Relaxed structures: P4/nmm PbClF(001) on P4/nmm BaHfN2(001)

1 cell of PbClF(001) on 1 of BaHfN2(001), with [010] along [100]; the film is strained by +0.9% and +0.9% in the plane and −0.9% along its normal. The learned potential PET-MAD placed the film on the substrate, for up to three pairs of terminations. DFT then relaxed up to 6 Å on each side of the interface, with the rest of the substrate held and the rest of the film rigid, and the same atoms of each slab alone.

The interface (6 Ba, 6 Cl, 6 F, 6 Hf, 12 N and 6 Pb atoms), relaxed in r2SCAN+rVV10:
42
Lattice="4.1228 0 0 0 4.1228 0 0 0 60.48" pbc="T T F"
Ba 0.004 2.057 7.593
N 2.055 4.116 7.942
Hf 2.061 4.12 9.906
N 2.062 2.059 10.628
N 0 4.122 10.626
Hf 0.001 2.061 11.338
N 0 2.061 13.316
Ba 2.061 0 13.534
Ba 0 2.061 16.066
N 2.061 0 16.283
Hf 2.061 0 18.263
N 0 0 18.978
N 2.061 2.061 18.978
Hf 0 2.061 19.692
N 0 2.061 21.672
Ba 2.061 0 21.89
Ba 0 2.061 24.421
N 2.061 0 24.639
Hf 2.061 0 26.622
N 4.122 0 27.324
N 2.061 2.061 27.324
Hf 4.122 2.061 28.051
N 0 2.063 30.013
Ba 2.058 4.116 30.351
Cl 2.045 4.109 33.534
Pb 4.106 2.046 34.578
F 2.044 2.046 36.014
F 4.104 4.107 36.016
Pb 2.044 4.107 37.501
Cl 4.106 2.045 38.507
Cl 2.044 4.106 40.639
Pb 4.105 2.045 41.671
F 2.043 2.045 43.136
F 4.106 4.107 43.138
Pb 2.044 4.107 44.602
Cl 4.106 2.045 45.634
Cl 2.044 4.106 47.765
Pb 4.105 2.045 48.815
F 2.046 2.048 50.285
F 4.108 4.108 50.278
Pb 2.033 4.094 51.759
Cl 4.112 2.055 52.823

The strained slab of P4/nmm PbClF(001) alone (6 Cl, 6 F and 6 Pb atoms), relaxed in r2SCAN+rVV10:
18
Lattice="4.1228 0 0 0 4.1228 0 0 0 33.6" pbc="T T F"
Cl 2.046 4.111 7.152
Pb 4.095 2.04 8.211
F 2.043 2.045 9.671
F 4.102 4.107 9.671
Pb 2.04 4.106 11.132
Cl 4.103 2.045 12.172
Cl 2.041 4.106 14.303
Pb 4.102 2.044 15.335
F 2.041 2.044 16.8
F 4.103 4.106 16.803
Pb 2.041 4.106 18.267
Cl 4.103 2.045 19.298
Cl 2.041 4.106 21.43
Pb 4.102 2.044 22.479
F 2.043 2.047 23.95
F 4.106 4.107 23.942
Pb 2.031 4.093 25.424
Cl 4.109 2.054 26.487
